Relaxed structures: La0.5Y0.5LuO3/LaYO3 on LaYO3(001)

Each layer is strained to the substrate's lattice, and an alloy is one ordered cell. In a superlattice, the layers' middles were held while the interfaces relaxed.

Bulk La0.5Y0.5LuO3, strained in its (001) plane, started from a⁻a⁻c⁺ tilts (La0.5Y0.5LuO3), relaxed in r2SCAN:
{"group": "P2_1/m", "cell": {"a": 6.0, "b": 8.081, "c": 6.0, "beta": 90.0}, "sites": [["La", "2e", 0.4995, 0.25, 0.0462], ["Lu", "2a", 0, 0, 0], ["Lu", "2d", 0.5, 0, 0.5], ["O", "2e", 0.1156, 0.75, 0.0819], ["O", "2e", 0.3596, 0.75, 0.5517], ["O", "4f", 0.1803, 0.0675, 0.3218], ["O", "4f", 0.3168, 0.0539, 0.8174], ["Y", "2e", 0.0002, 0.75, 0.4572]]}

Bulk La0.5Y0.5LuO3, strained in its (001) plane, started from a⁻a⁻c⁻ tilts (La0.5Y0.5LuO3), relaxed in r2SCAN:
{"group": "P2/c", "cell": {"a": 6.0, "b": 6.0, "c": 8.181, "beta": 90.35}, "sites": [["La", "2f", 0.5, 0.49, 0.75], ["Lu", "2c", 0, 0.5, 0], ["Lu", "2d", 0.5, 0, 0], ["O", "2e", 0, 0.3739, 0.75], ["O", "2f", 0.5, 0.1045, 0.75], ["O", "4g", 0.1776, 0.1788, 0.4405], ["O", "4g", 0.3175, 0.319, 0.0434], ["Y", "2e", 0, 0.0107, 0.75]]}

A superlattice of the two layers (18 La, 11 Lu, 72 O and 19 Y atoms), relaxed in r2SCAN:
120
Lattice="6 0 0 0 6 0 0 0 49.864" pbc="T T T"
O 4.204 1.121 0.525
O 5.017 4.043 0.51
O 0.71 0.483 2.017
O 2.141 3.32 2.021
La 2.992 5.743 2.015
Y 5.987 2.722 2.059
O 4.885 4.082 3.483
O 4.082 1.096 3.623
Lu 2.977 3.009 4.036
Lu 5.989 5.993 4.032
O 1.886 4.91 4.486
O 1.042 1.952 4.561
La 3.001 0.276 6.059
O 3.83 2.695 6.06
Y 5.988 3.257 6.067
O 5.304 5.508 6.062
O 1.082 1.931 7.536
O 1.901 4.904 7.646
Lu 0 0 8.081
Lu 3 3 8.081
O 4.099 1.096 8.517
O 4.918 4.069 8.627
O 0.694 0.491 10.102
Y 0.001 2.743 10.102
O 2.158 3.31 10.102
La 3.003 5.723 10.102
O 4.918 4.069 11.577
O 4.099 1.096 11.686
Lu 0 0 12.122
Lu 3 3 12.122
O 1.901 4.904 12.558
O 1.082 1.931 12.667
La 2.997 0.277 14.142
O 3.842 2.69 14.142
Y 5.999 3.257 14.142
O 5.306 5.509 14.142
O 1.071 1.939 15.638
O 1.897 4.9 15.732
Lu 3.011 2.999 16.168
Lu 5.993 5.996 16.166
O 4.08 1.075 16.583
O 4.926 4.062 16.719
O 0.684 0.482 18.191
Y 0.043 2.742 18.179
O 2.196 3.3 18.198
La 2.988 5.725 18.19
O 4.983 4.018 19.703
O 4.102 1.064 19.778
Lu 3.046 2.985 20.234
Lu 0.003 5.995 20.23
O 1.899 4.871 20.654
O 1.135 1.889 20.761
La 2.993 0.263 22.244
Y 0.039 3.27 22.167
O 5.276 5.497 22.241
O 3.882 2.667 22.256
O 1.014 1.98 23.726
O 1.839 4.89 23.749
Y 5.997 0.02 24.335
Y 2.95 3.02 24.334
O 4.082 1.135 24.835
O 4.751 4.225 24.988
O 0.767 0.373 26.445
La 5.896 2.759 26.446
O 2.2 3.355 26.463
La 3.089 5.729 26.45
O 4.191 1.192 27.964
O 4.838 4.169 28.025
Y 0.005 0.014 28.587
Y 2.998 3.005 28.592
O 1.183 1.835 29.198
O 1.836 4.846 29.177
La 2.916 0.271 30.728
O 3.777 2.65 30.721
La 0.077 3.273 30.72
O 5.227 5.659 30.72
O 1.162 1.844 32.273
O 1.838 4.844 32.273
Y 0 0 32.855
Y 3 3 32.855
O 4.162 1.156 33.436
O 4.838 4.156 33.436
O 0.775 0.351 34.981
La 5.922 2.732 34.981
O 2.225 3.351 34.981
La 3.078 5.732 34.981
O 4.162 1.156 36.525
O 4.838 4.156 36.525
Y 0 0 37.107
Y 3 3 37.107
O 1.162 1.844 37.689
O 1.838 4.844 37.689
La 2.922 0.268 39.233
O 3.775 2.649 39.233
La 0.078 3.268 39.233
O 5.225 5.649 39.233
O 1.165 1.843 40.779
O 1.841 4.845 40.778
Y 3 3.001 41.36
Y 0.005 5.999 41.362
O 4.172 1.163 41.947
O 4.836 4.159 41.942
O 0.779 0.346 43.492
La 5.918 2.728 43.49
O 2.218 3.354 43.485
La 3.09 5.732 43.482
O 4.165 1.157 45.034
O 4.817 4.173 45.014
Y 2.994 3 45.605
Y 0.002 5.993 45.62
O 1.162 1.838 46.189
O 1.817 4.819 46.239
La 2.922 0.277 47.746
O 3.788 2.659 47.719
La 0.092 3.252 47.768
O 5.253 5.652 47.766
O 1.23 1.781 49.238
O 1.911 4.893 49.374
Y 3.06 2.988 49.831
Lu 0.008 5.988 49.828
